Relaxed structures from a DFT study of Cu on Al's site paired with one Al vacancy in Cu3Al (Pmmn)

They can include metastable forms and reference structures, such as a clean host or a free molecule. Learned potentials proposed many of the starting structures, and made any amorphous part.

A periodic cell (Al30Cu97), relaxed in r2SCAN:
127
Lattice="8.3747 0 8.9542 8.3747 0 -8.9542 8.3747 10.2772 0" pbc="T T T"
Al 14.655 7.718 -7.452
Al 10.467 2.569 -7.447
Cu 8.375 0.01 -5.976
Cu 8.375 2.569 -5.975
Cu 12.569 2.569 -5.965
Al 12.569 5.138 -5.979
Cu 12.562 7.707 -5.964
Cu 16.75 7.739 -5.98
Cu 6.292 1.278 -5.219
Cu 10.458 1.278 -5.219
Cu 10.458 3.86 -5.219
Cu 14.661 3.856 -5.21
Cu 10.463 6.41 -5.213
Cu 14.665 6.42 -5.207
Cu 14.661 9.005 -5.213
Cu 18.838 9.005 -5.213
Cu 8.375 1.281 -3.763
Cu 8.375 3.857 -3.763
Cu 16.75 8.996 -3.761
Cu 12.569 1.294 -3.746
Cu 12.569 3.844 -3.746
Cu 12.572 6.421 -3.742
Cu 16.75 6.431 -3.745
Cu 12.552 8.994 -3.742
Al 6.277 2.569 -2.986
Al 10.473 2.569 -2.986
Cu 10.463 5.139 -3.001
Cu 14.675 5.115 -2.972
Al 10.47 7.71 -2.98
Al 14.654 7.706 -2.98
Al 18.845 7.706 -2.98
Cu 14.662 10.276 -3.001
Cu 18.838 10.276 -3.001
Al 14.705 2.569 -2.932
Al 4.189 0 -1.504
Al 12.561 0 -1.504
Cu 4.175 2.569 -1.487
Cu 8.375 2.569 -1.506
Cu 12.575 2.569 -1.487
Al 16.75 5.047 -1.512
Al 8.375 5.145 -1.511
Al 12.561 5.138 -1.504
Cu 8.375 7.732 -1.495
Cu 12.562 7.707 -1.49
Cu 16.75 7.683 -1.495
Cu 20.937 7.707 -1.49
Al 16.75 10.27 -1.512
Cu 2.091 1.286 -0.709
Cu 6.283 1.279 -0.743
Cu 10.467 1.28 -0.744
Cu 14.659 1.286 -0.709
Cu 6.283 3.858 -0.743
Cu 10.467 3.858 -0.743
Cu 14.659 3.852 -0.709
Cu 18.84 3.851 -0.709
Cu 6.285 6.426 -0.74
Cu 10.465 6.426 -0.74
Cu 14.667 6.408 -0.734
Cu 18.832 6.408 -0.734
Cu 10.458 9.007 -0.734
Cu 14.659 8.989 -0.74
Cu 18.84 8.989 -0.74
Cu 23.042 9.007 -0.734
Cu 4.199 1.288 0.739
Cu 8.375 1.287 0.72
Cu 12.55 1.288 0.739
Cu 16.75 1.295 0.737
Cu 4.199 3.85 0.739
Cu 12.55 3.85 0.739
Cu 16.75 3.843 0.737
Cu 8.375 3.851 0.72
Cu 8.375 6.443 0.714
Cu 12.566 6.425 0.73
Cu 16.75 6.399 0.737
Cu 20.933 6.425 0.73
Cu 8.375 9.016 0.737
Cu 12.559 8.991 0.73
Cu 16.75 8.972 0.714
Cu 20.94 8.991 0.73
Cu 2.084 0.004 1.501
Cu 14.666 0.004 1.502
Al 6.287 2.569 1.498
Al 10.463 2.569 1.498
Al 14.657 2.569 1.507
Cu 6.289 5.147 1.483
Cu 10.461 5.147 1.483
Cu 14.666 5.134 1.502
Cu 18.833 5.134 1.502
Al 10.47 7.718 1.502
Al 14.655 7.697 1.502
Al 18.844 7.697 1.502
Cu 14.664 10.269 1.483
Cu 18.835 10.269 1.483
Al 4.194 0 2.974
Al 12.556 0 2.975
Cu 8.375 2.569 2.971
Cu 12.555 2.569 2.99
Al 12.556 5.138 2.975
Cu 16.75 5.128 2.979
Al 8.375 5.158 2.953
Cu 12.562 7.707 2.99
Cu 16.75 7.676 2.974
Al 16.75 10.258 2.952
Cu 6.287 1.282 3.745
Cu 10.463 1.282 3.745
Cu 10.463 3.856 3.745
Cu 14.666 3.86 3.735
Cu 10.459 6.42 3.747
Cu 14.661 6.41 3.742
Cu 14.665 8.995 3.747
Cu 18.834 8.995 3.747
Cu 8.375 1.286 5.176
Cu 12.556 1.294 5.208
Cu 12.556 3.844 5.209
Cu 8.375 3.852 5.176
Cu 12.553 6.421 5.212
Cu 16.75 6.419 5.194
Cu 12.572 8.994 5.212
Cu 16.75 8.984 5.21
Cu 6.3 0.023 5.982
Cu 10.45 0.023 5.982
Al 10.42 2.569 6.022
Cu 10.45 5.115 5.982
Cu 14.662 5.139 5.953
Al 14.654 7.71 5.974
Al 8.375 0.091 7.442
Al 12.564 5.138 7.45

A periodic cell (Al30Cu97), relaxed in r2SCAN:
127
Lattice="8.3747 0 8.9542 8.3747 0 -8.9542 8.3747 10.2772 0" pbc="T T T"
Al 14.66 7.708 -7.451
Al 10.519 2.57 -7.408
Cu 8.37 0.008 -5.988
Cu 8.385 2.57 -5.976
Al 12.567 5.045 -5.992
Cu 12.562 7.683 -5.975
Cu 16.751 7.733 -5.972
Cu 6.293 1.277 -5.224
Cu 10.456 1.285 -5.201
Cu 10.456 3.854 -5.202
Cu 14.661 3.854 -5.189
Cu 10.467 6.396 -5.216
Cu 14.652 6.415 -5.213
Cu 14.662 8.998 -5.217
Cu 18.842 9.021 -5.216
Cu 8.367 1.282 -3.761
Cu 12.562 1.305 -3.752
Cu 12.562 3.834 -3.752
Cu 8.368 3.858 -3.761
Cu 12.562 6.406 -3.757
Cu 12.561 8.97 -3.756
Cu 16.753 9.008 -3.762
Cu 16.744 6.436 -3.748
Cu 10.467 0.007 -2.995
Al 6.281 2.57 -2.991
Al 10.467 2.569 -2.983
Al 14.654 2.57 -2.971
Cu 10.466 5.133 -2.994
Cu 14.655 5.139 -2.983
Al 10.464 7.699 -2.979
Al 14.659 7.712 -2.977
Al 18.838 7.718 -2.98
Cu 14.657 10.276 -3.004
Al 8.373 0.004 -1.507
Al 12.565 0.001 -1.492
Cu 4.188 2.57 -1.508
Cu 8.373 2.57 -1.499
Cu 12.563 2.57 -1.483
Cu 16.749 2.57 -1.476
Al 8.373 5.137 -1.507
Al 12.564 5.139 -1.492
Al 16.751 5.142 -1.501
Cu 8.375 7.708 -1.484
Cu 12.561 7.703 -1.495
Cu 16.749 7.71 -1.484
Cu 20.936 7.714 -1.495
Al 12.561 10.27 -1.527
Cu 2.092 1.287 -0.73
Cu 6.283 1.286 -0.739
Cu 10.467 1.281 -0.738
Cu 14.657 1.281 -0.729
Cu 6.284 3.854 -0.739
Cu 10.468 3.859 -0.738
Cu 14.656 3.86 -0.728
Cu 18.841 3.854 -0.73
Cu 6.277 6.413 -0.729
Cu 10.463 6.422 -0.732
Cu 14.662 6.423 -0.729
Cu 18.845 6.414 -0.728
Cu 10.472 9.005 -0.728
Cu 14.652 9.004 -0.729
Cu 18.838 8.996 -0.733
Cu 23.036 8.993 -0.729
Cu 4.192 1.289 0.697
Cu 8.369 1.298 0.731
Cu 12.559 1.288 0.741
Cu 16.757 1.289 0.743
Cu 8.369 3.843 0.731
Cu 4.192 3.851 0.696
Cu 12.559 3.852 0.741
Cu 16.756 3.851 0.743
Cu 8.366 6.42 0.729
Cu 12.561 6.438 0.732
Cu 20.938 6.42 0.735
Cu 12.564 8.998 0.736
Cu 16.741 8.998 0.729
Cu 20.936 8.979 0.732
Cu 16.758 6.416 0.751
Cu 8.383 9.001 0.751
Cu 2.103 0.029 1.511
Cu 6.271 0.025 1.505
Al 6.235 2.57 1.547
Al 10.46 2.57 1.502
Al 14.662 2.57 1.504
Cu 6.27 5.115 1.505
Cu 10.465 5.148 1.486
Cu 14.663 5.141 1.495
Cu 18.853 5.111 1.511
Al 10.464 7.727 1.501
Al 14.66 7.71 1.503
Al 18.839 7.691 1.501
Cu 18.839 10.27 1.487
Cu 23.038 10.276 1.494
Al 4.193 0.095 2.963
Cu 8.364 2.57 2.988
Cu 12.559 2.57 2.985
Al 12.557 5.15 2.973
Cu 16.745 5.132 2.966
Al 8.378 5.151 2.974
Cu 12.561 7.734 2.979
Cu 16.751 7.685 2.982
Al 16.753 10.267 2.975
Al 20.932 10.268 2.972
Cu 10.463 1.278 3.74
Cu 10.463 3.863 3.739
Cu 14.668 3.863 3.729
Cu 10.466 6.436 3.738
Cu 14.662 6.419 3.736
Cu 14.653 9.002 3.742
Cu 18.842 8.981 3.738
Cu 6.286 1.286 3.765
Cu 8.383 1.287 5.219
Cu 12.562 1.286 5.197
Cu 8.383 3.853 5.219
Cu 12.561 3.854 5.197
Cu 12.561 6.447 5.198
Cu 16.753 6.409 5.19
Cu 12.562 9.011 5.198
Cu 16.745 8.981 5.207
Cu 14.658 5.141 5.949
Cu 6.281 0 5.971
Al 10.471 2.57 5.976
Cu 10.468 5.149 5.958
Al 14.659 7.705 5.977
Cu 18.843 10.269 5.959
Al 12.56 5.147 7.426
Al 16.751 10.275 7.454

A periodic cell (Al30Cu97), relaxed in r2SCAN:
127
Lattice="8.3747 0 8.9542 8.3747 0 -8.9542 8.3747 10.2772 0" pbc="T T T"
Al 10.47 2.561 -7.463
Al 14.656 7.718 -7.447
Cu 8.373 0.005 -5.987
Cu 8.376 2.543 -5.97
Cu 12.564 2.566 -5.971
Al 12.565 5.139 -5.982
Cu 12.559 7.708 -5.962
Cu 16.754 7.739 -5.977
Cu 6.282 1.287 -5.208
Cu 10.46 1.255 -5.209
Cu 10.467 3.829 -5.201
Cu 14.654 3.863 -5.213
Cu 10.467 6.397 -5.201
Cu 14.662 6.433 -5.209
Cu 14.659 9.015 -5.216
Cu 18.835 9.021 -5.211
Cu 8.368 1.274 -3.774
Cu 12.563 1.279 -3.765
Cu 16.756 6.456 -3.754
Cu 16.753 9.023 -3.777
Cu 8.375 3.819 -3.745
Cu 12.558 3.839 -3.746
Cu 12.561 6.422 -3.745
Cu 12.565 8.993 -3.741
Cu 6.294 0.019 -2.993
Al 10.471 2.472 -2.97
Cu 6.278 2.566 -2.973
Al 14.66 2.571 -2.98
Cu 10.47 5.109 -2.982
Cu 14.658 5.145 -2.991
Al 10.468 7.695 -2.976
Al 14.654 7.722 -2.98
Al 18.843 7.804 -2.974
Al 4.19 0.006 -1.506
Al 8.422 0.007 -1.543
Cu 8.383 2.539 -1.519
Cu 12.551 2.543 -1.505
Cu 4.193 2.573 -1.494
Cu 16.746 2.574 -1.483
Al 8.371 5.119 -1.51
Al 12.567 5.131 -1.504
Al 16.745 5.154 -1.51
Cu 8.375 7.7 -1.488
Cu 12.561 7.706 -1.492
Cu 16.765 7.742 -1.514
Cu 20.922 7.731 -1.51
Al 20.895 10.275 -1.547
Cu 6.286 1.277 -0.751
Cu 6.291 3.847 -0.753
Cu 2.09 1.281 -0.741
Cu 10.471 1.281 -0.703
Cu 14.652 1.272 -0.735
Cu 10.468 3.848 -0.739
Cu 14.648 3.853 -0.737
Cu 18.84 3.867 -0.732
Cu 6.273 6.43 -0.728
Cu 10.469 6.408 -0.733
Cu 14.666 6.426 -0.74
Cu 18.84 6.426 -0.74
Cu 10.464 8.997 -0.741
Cu 14.662 8.998 -0.733
Cu 18.844 8.998 -0.706
Cu 23.026 9.003 -0.734
Cu 4.188 1.288 0.732
Cu 8.374 1.287 0.73
Cu 12.56 1.284 0.735
Cu 16.749 1.285 0.743
Cu 8.378 3.842 0.723
Cu 12.556 3.841 0.729
Cu 4.194 3.851 0.727
Cu 16.745 3.854 0.726
Cu 8.371 6.422 0.719
Cu 12.568 6.425 0.729
Cu 16.753 6.432 0.725
Cu 20.93 6.434 0.724
Cu 8.372 8.993 0.74
Cu 12.563 8.989 0.728
Cu 16.749 8.991 0.729
Cu 20.936 8.993 0.731
Cu 6.286 0.001 1.478
Cu 10.465 0 1.5
Cu 14.66 0.004 1.496
Al 6.284 2.57 1.494
Al 10.466 2.579 1.524
Al 14.655 2.562 1.498
Cu 6.282 5.14 1.481
Cu 10.467 5.147 1.494
Cu 14.656 5.131 1.491
Cu 18.842 5.129 1.495
Al 10.468 7.714 1.488
Al 14.659 7.702 1.505
Al 18.842 7.698 1.522
Cu 10.458 10.276 1.491
Al 12.557 0.003 2.98
Cu 8.376 2.579 2.993
Cu 12.562 2.572 3.002
Al 12.565 5.136 2.977
Al 16.747 5.119 2.977
Al 8.373 5.157 2.97
Cu 12.563 7.707 2.98
Cu 16.751 7.694 2.991
Al 12.567 10.274 2.97
Al 16.751 10.274 2.978
Cu 6.292 1.279 3.731
Cu 14.667 8.988 3.737
Cu 10.465 1.284 3.752
Cu 14.662 3.833 3.757
Cu 10.467 3.879 3.754
Cu 10.468 6.446 3.751
Cu 14.653 6.406 3.752
Cu 18.839 8.992 3.751
Cu 8.371 1.291 5.216
Cu 12.571 1.298 5.218
Cu 8.374 3.866 5.21
Cu 12.567 3.851 5.216
Cu 12.556 6.433 5.209
Cu 16.751 6.407 5.211
Cu 12.563 8.992 5.186
Cu 16.747 8.98 5.214
Cu 10.465 0.001 5.965
Al 10.462 2.582 5.98
Cu 14.658 5.113 5.968
Cu 10.465 5.166 5.972
Al 14.659 7.693 5.979
Cu 14.647 10.274 5.96
Al 12.566 5.141 7.45
Al 16.742 10.275 7.452

A periodic cell (Al30Cu97), relaxed in r2SCAN:
127
Lattice="8.3747 0 8.9542 8.3747 0 -8.9542 8.3747 10.2772 0" pbc="T T T"
Al 10.468 2.555 -7.464
Al 14.653 7.713 -7.452
Cu 8.373 0 -5.989
Cu 8.377 2.543 -5.977
Cu 12.558 2.543 -5.977
Al 12.563 5.124 -5.981
Cu 12.557 7.7 -5.961
Cu 16.752 7.734 -5.976
Cu 10.467 1.248 -5.216
Cu 6.281 1.273 -5.222
Cu 10.468 3.823 -5.204
Cu 14.651 3.854 -5.208
Cu 10.467 6.393 -5.199
Cu 14.659 6.423 -5.208
Cu 14.655 9.003 -5.221
Cu 18.842 9.029 -5.215
Cu 8.379 1.263 -3.778
Cu 12.557 1.263 -3.778
Cu 8.382 3.827 -3.751
Cu 12.554 3.827 -3.75
Cu 16.756 6.449 -3.75
Cu 16.753 9.013 -3.778
Cu 12.559 6.412 -3.743
Cu 12.562 8.983 -3.739
Cu 6.292 0 -3
Al 10.468 2.466 -2.977
Al 6.278 2.567 -2.98
Al 14.657 2.567 -2.98
Cu 10.468 5.106 -2.981
Cu 14.656 5.138 -2.988
Al 10.467 7.693 -2.974
Al 14.653 7.709 -2.979
Al 18.842 7.81 -2.976
Al 4.19 -0.001 -1.503
Al 8.415 0 -1.54
Al 12.52 0 -1.54
Cu 8.389 2.539 -1.511
Cu 12.546 2.539 -1.511
Cu 4.184 2.573 -1.484
Cu 16.751 2.572 -1.483
Al 8.371 5.126 -1.508
Al 12.565 5.126 -1.507
Al 16.745 5.15 -1.507
Cu 8.376 7.704 -1.483
Cu 12.559 7.703 -1.483
Cu 16.764 7.738 -1.51
Cu 20.92 7.738 -1.51
Cu 2.092 1.277 -0.736
Cu 6.283 1.274 -0.738
Cu 10.468 1.279 -0.708
Cu 14.651 1.273 -0.738
Cu 10.467 3.849 -0.739
Cu 14.646 3.849 -0.735
Cu 6.289 3.851 -0.736
Cu 18.842 3.867 -0.729
Cu 6.27 6.426 -0.735
Cu 10.467 6.409 -0.729
Cu 14.664 6.425 -0.734
Cu 18.842 6.428 -0.738
Cu 10.468 8.998 -0.736
Cu 14.659 9.003 -0.737
Cu 18.842 8.998 -0.708
Cu 23.026 9.002 -0.737
Cu 4.188 1.283 0.743
Cu 8.376 1.286 0.733
Cu 12.559 1.286 0.733
Cu 16.747 1.283 0.743
Cu 8.38 3.843 0.727
Cu 12.555 3.843 0.728
Cu 4.191 3.854 0.723
Cu 16.744 3.854 0.724
Cu 8.369 6.423 0.723
Cu 12.566 6.422 0.724
Cu 16.754 6.433 0.728
Cu 20.93 6.433 0.728
Cu 8.373 8.993 0.743
Cu 12.562 8.994 0.743
Cu 16.751 8.991 0.733
Cu 20.933 8.991 0.733
Cu 2.093 0 1.503
Cu 6.279 0 1.489
Cu 10.467 0 1.498
Cu 14.656 -0.001 1.49
Al 6.282 2.564 1.502
Al 10.467 2.581 1.523
Al 14.653 2.563 1.502
Cu 6.28 5.139 1.491
Cu 14.655 5.138 1.491
Cu 18.842 5.126 1.5
Cu 10.467 5.151 1.5
Al 10.467 7.721 1.491
Al 14.656 7.713 1.502
Al 18.842 7.695 1.523
Cu 4.187 0 2.964
Al 8.381 0 2.978
Al 12.554 0 2.979
Cu 8.378 2.576 2.993
Cu 12.557 2.576 2.993
Al 16.746 5.124 2.973
Al 8.372 5.152 2.973
Al 12.563 5.152 2.974
Cu 12.557 7.734 2.978
Cu 16.752 7.7 2.993
Cu 6.28 1.274 3.732
Cu 14.658 3.853 3.746
Cu 14.65 6.423 3.746
Cu 14.654 9.003 3.732
Cu 18.842 8.991 3.75
Cu 10.467 1.286 3.751
Cu 10.467 3.883 3.755
Cu 10.467 6.452 3.751
Cu 8.373 1.292 5.215
Cu 12.562 1.292 5.215
Cu 8.377 3.863 5.211
Cu 12.558 3.863 5.211
Cu 12.553 6.449 5.204
Cu 16.751 6.413 5.211
Cu 12.556 9.013 5.176
Cu 16.747 8.983 5.215
Cu 6.268 -0.001 5.954
Al 10.467 2.582 5.98
Cu 14.655 5.138 5.965
Cu 10.467 5.169 5.974
Al 14.656 7.709 5.975
Cu 18.842 10.276 5.966
Al 12.564 5.151 7.447
Al 8.37 -0.001 7.451

A periodic cell (Al30Cu97), relaxed in r2SCAN:
127
Lattice="8.3747 0 8.9542 8.3747 0 -8.9542 8.3747 10.2772 0" pbc="T T T"
Al 14.653 7.716 -7.453
Cu 10.467 2.562 -7.443
Cu 8.375 0.004 -5.976
Cu 8.384 2.55 -5.981
Cu 12.559 2.566 -5.971
Al 12.562 5.13 -5.982
Cu 12.559 7.706 -5.968
Cu 16.749 7.735 -5.981
Cu 6.288 1.274 -5.219
Cu 10.463 1.276 -5.226
Cu 10.467 3.844 -5.228
Cu 14.658 3.857 -5.211
Cu 10.471 6.419 -5.203
Cu 14.662 6.417 -5.209
Cu 14.658 9.003 -5.215
Cu 18.837 9.003 -5.211
Cu 8.376 1.272 -3.763
Cu 16.75 6.428 -3.75
Cu 16.749 8.992 -3.761
Cu 12.568 1.294 -3.744
Cu 8.377 3.838 -3.748
Cu 12.566 3.843 -3.746
Cu 12.569 6.419 -3.746
Cu 12.55 8.993 -3.741
Al 6.278 2.564 -2.98
Al 10.473 2.564 -2.984
Cu 10.465 5.136 -2.998
Cu 14.672 5.116 -2.973
Al 10.47 7.715 -2.972
Al 14.652 7.703 -2.982
Al 18.845 7.701 -2.979
Cu 14.66 10.272 -3.001
Cu 18.839 10.273 -3.004
Al 14.699 2.572 -2.935
Al 4.187 0.004 -1.501
Cu 4.173 2.569 -1.482
Cu 8.375 2.564 -1.501
Cu 12.571 2.569 -1.486
Al 16.751 5.043 -1.515
Al 8.375 5.147 -1.513
Al 12.558 5.141 -1.504
Cu 8.376 7.738 -1.493
Cu 12.56 7.711 -1.49
Cu 16.751 7.682 -1.503
Cu 20.936 7.705 -1.491
Al 16.749 10.265 -1.506
Al 20.935 10.275 -1.504
Cu 2.086 1.307 -0.696
Cu 6.28 1.278 -0.742
Cu 10.468 1.276 -0.745
Cu 14.659 1.289 -0.714
Cu 18.842 3.837 -0.701
Cu 6.282 3.858 -0.74
Cu 10.466 3.86 -0.744
Cu 14.657 3.852 -0.713
Cu 6.285 6.428 -0.737
Cu 10.465 6.431 -0.734
Cu 14.665 6.408 -0.736
Cu 18.834 6.4 -0.733
Cu 10.459 9.019 -0.73
Cu 14.659 8.989 -0.743
Cu 18.84 8.985 -0.742
Cu 23.04 9.009 -0.733
Cu 4.186 1.296 0.743
Cu 8.377 1.286 0.721
Cu 12.548 1.285 0.739
Cu 16.756 1.299 0.747
Cu 4.186 3.84 0.741
Cu 16.76 3.817 0.722
Cu 8.377 3.854 0.72
Cu 12.549 3.85 0.738
Cu 8.375 6.445 0.713
Cu 12.566 6.429 0.728
Cu 16.751 6.395 0.721
Cu 20.93 6.42 0.73
Cu 8.376 9.02 0.739
Cu 12.559 8.997 0.731
Cu 16.75 8.964 0.719
Cu 20.936 8.987 0.728
Cu 2.083 0.023 1.504
Cu 14.663 0.003 1.499
Al 6.288 2.572 1.497
Al 10.463 2.571 1.496
Al 14.652 2.561 1.505
Cu 6.286 5.145 1.483
Cu 14.659 5.129 1.494
Cu 18.838 5.112 1.496
Cu 10.464 5.15 1.485
Al 10.47 7.728 1.503
Al 14.655 7.703 1.499
Al 18.843 7.692 1.5
Cu 14.663 10.273 1.479
Cu 18.835 10.268 1.481
Al 4.192 0.007 2.972
Cu 8.377 2.571 2.972
Cu 12.554 2.568 2.99
Al 12.558 5.14 2.974
Al 16.75 5.119 2.98
Al 8.375 5.157 2.95
Cu 12.563 7.712 2.986
Cu 16.75 7.694 2.977
Al 16.75 10.266 2.952
Al 20.928 10.276 2.974
Cu 6.285 1.286 3.74
Cu 10.464 1.284 3.743
Cu 10.466 3.86 3.744
Cu 14.656 3.852 3.74
Cu 10.461 6.421 3.746
Cu 14.652 6.417 3.745
Cu 14.666 9.001 3.746
Cu 18.834 9 3.748
Cu 8.374 1.291 5.181
Cu 12.556 1.293 5.212
Cu 12.557 3.842 5.212
Cu 8.374 3.852 5.175
Cu 12.552 6.42 5.213
Cu 16.75 6.432 5.202
Cu 12.57 8.994 5.208
Cu 16.752 8.995 5.216
Cu 6.298 0.025 5.981
Cu 10.45 0.031 5.986
Al 10.421 2.571 6.017
Cu 10.451 5.112 5.984
Cu 14.66 5.139 5.962
Al 14.653 7.714 5.976
Al 8.376 0.099 7.451
Al 12.565 5.135 7.453

A periodic cell (Al30Cu97), relaxed in r2SCAN:
127
Lattice="8.3747 0 8.9542 8.3747 0 -8.9542 8.3747 10.2772 0" pbc="T T T"
Al 14.653 7.713 -7.451
Al 10.467 2.478 -7.444
Cu 8.398 0 -6.004
Cu 8.383 2.531 -5.981
Cu 12.552 2.531 -5.981
Al 12.563 5.123 -5.979
Cu 12.558 7.703 -5.966
Cu 16.757 7.746 -5.981
Cu 6.287 1.274 -5.218
Cu 10.467 1.259 -5.209
Cu 10.467 3.834 -5.221
Cu 14.65 3.853 -5.211
Cu 10.467 6.401 -5.205
Cu 14.66 6.424 -5.211
Cu 14.662 9.004 -5.218
Cu 18.842 9.019 -5.209
Cu 8.375 1.271 -3.763
Cu 12.559 1.271 -3.763
Cu 8.377 3.839 -3.754
Cu 12.558 3.839 -3.754
Cu 16.752 6.438 -3.754
Cu 16.75 9.007 -3.763
Cu 12.564 6.424 -3.748
Cu 12.558 8.986 -3.74
Cu 6.28 0 -2.999
Cu 10.467 0 -3.001
Al 6.282 2.568 -2.979
Al 10.467 2.568 -2.974
Al 14.652 2.568 -2.979
Cu 10.467 5.135 -2.986
Cu 14.655 5.139 -2.986
Al 10.467 7.702 -2.982
Al 14.657 7.71 -2.979
Al 18.842 7.71 -2.974
Al 4.183 0 -1.497
Al 8.372 0 -1.5
Al 12.563 0 -1.5
Cu 4.184 2.563 -1.483
Cu 8.376 2.57 -1.493
Cu 12.558 2.57 -1.493
Cu 16.751 2.563 -1.483
Al 8.373 5.14 -1.507
Al 12.561 5.14 -1.507
Al 16.748 5.138 -1.507
Cu 8.376 7.715 -1.483
Cu 12.558 7.715 -1.483
Cu 16.751 7.708 -1.493
Cu 20.933 7.708 -1.493
Cu 2.093 1.265 -0.721
Cu 6.284 1.279 -0.739
Cu 10.467 1.282 -0.739
Cu 14.65 1.279 -0.739
Cu 18.842 3.841 -0.718
Cu 6.278 3.855 -0.729
Cu 10.467 3.871 -0.727
Cu 14.656 3.855 -0.729
Cu 6.282 6.423 -0.729
Cu 10.467 6.437 -0.718
Cu 14.653 6.423 -0.729
Cu 18.842 6.407 -0.727
Cu 10.467 9.013 -0.721
Cu 14.659 8.999 -0.739
Cu 18.842 8.996 -0.739
Cu 23.025 8.999 -0.739
Cu 4.183 1.275 0.74
Cu 8.376 1.292 0.735
Cu 12.559 1.292 0.735
Cu 16.751 1.275 0.74
Cu 4.181 3.843 0.729
Cu 16.754 3.843 0.729
Cu 8.377 3.857 0.735
Cu 12.557 3.857 0.735
Cu 8.379 6.435 0.729
Cu 12.556 6.435 0.729
Cu 16.752 6.421 0.735
Cu 20.932 6.421 0.735
Cu 8.377 9.003 0.74
Cu 12.558 9.003 0.74
Cu 16.751 8.986 0.735
Cu 20.933 8.986 0.735
Cu 6.272 0 1.491
Cu 10.467 0 1.483
Cu 14.662 0 1.491
Al 6.282 2.565 1.503
Al 10.467 2.582 1.502
Al 14.653 2.565 1.503
Cu 6.28 5.139 1.493
Cu 14.655 5.139 1.493
Cu 18.842 5.114 1.502
Cu 10.467 5.164 1.502
Al 14.656 7.713 1.503
Al 18.842 7.696 1.502
Al 10.467 7.8 1.51
Cu 4.162 0 2.95
Al 8.379 0 2.975
Al 12.555 0 2.975
Cu 8.377 2.575 2.989
Cu 12.558 2.575 2.989
Al 16.746 5.123 2.975
Al 8.372 5.155 2.975
Al 12.563 5.155 2.975
Cu 12.552 7.746 2.973
Cu 16.751 7.703 2.989
Cu 6.273 1.274 3.736
Cu 10.467 1.286 3.738
Cu 10.467 3.876 3.75
Cu 14.66 3.853 3.743
Cu 10.467 6.444 3.733
Cu 14.65 6.424 3.743
Cu 14.648 9.004 3.736
Cu 18.842 8.992 3.738
Cu 8.376 1.291 5.214
Cu 12.558 1.291 5.214
Cu 8.371 3.854 5.207
Cu 12.564 3.854 5.207
Cu 12.558 6.438 5.2
Cu 16.745 6.424 5.207
Cu 12.559 9.007 5.191
Cu 16.751 8.986 5.214
Cu 6.28 0 5.955
Cu 10.467 0 5.96
Al 10.467 2.575 5.972
Cu 10.467 5.143 5.969
Cu 14.655 5.139 5.968
Al 14.652 7.71 5.975
Al 12.561 5.138 7.447
Al 8.377 0 7.457
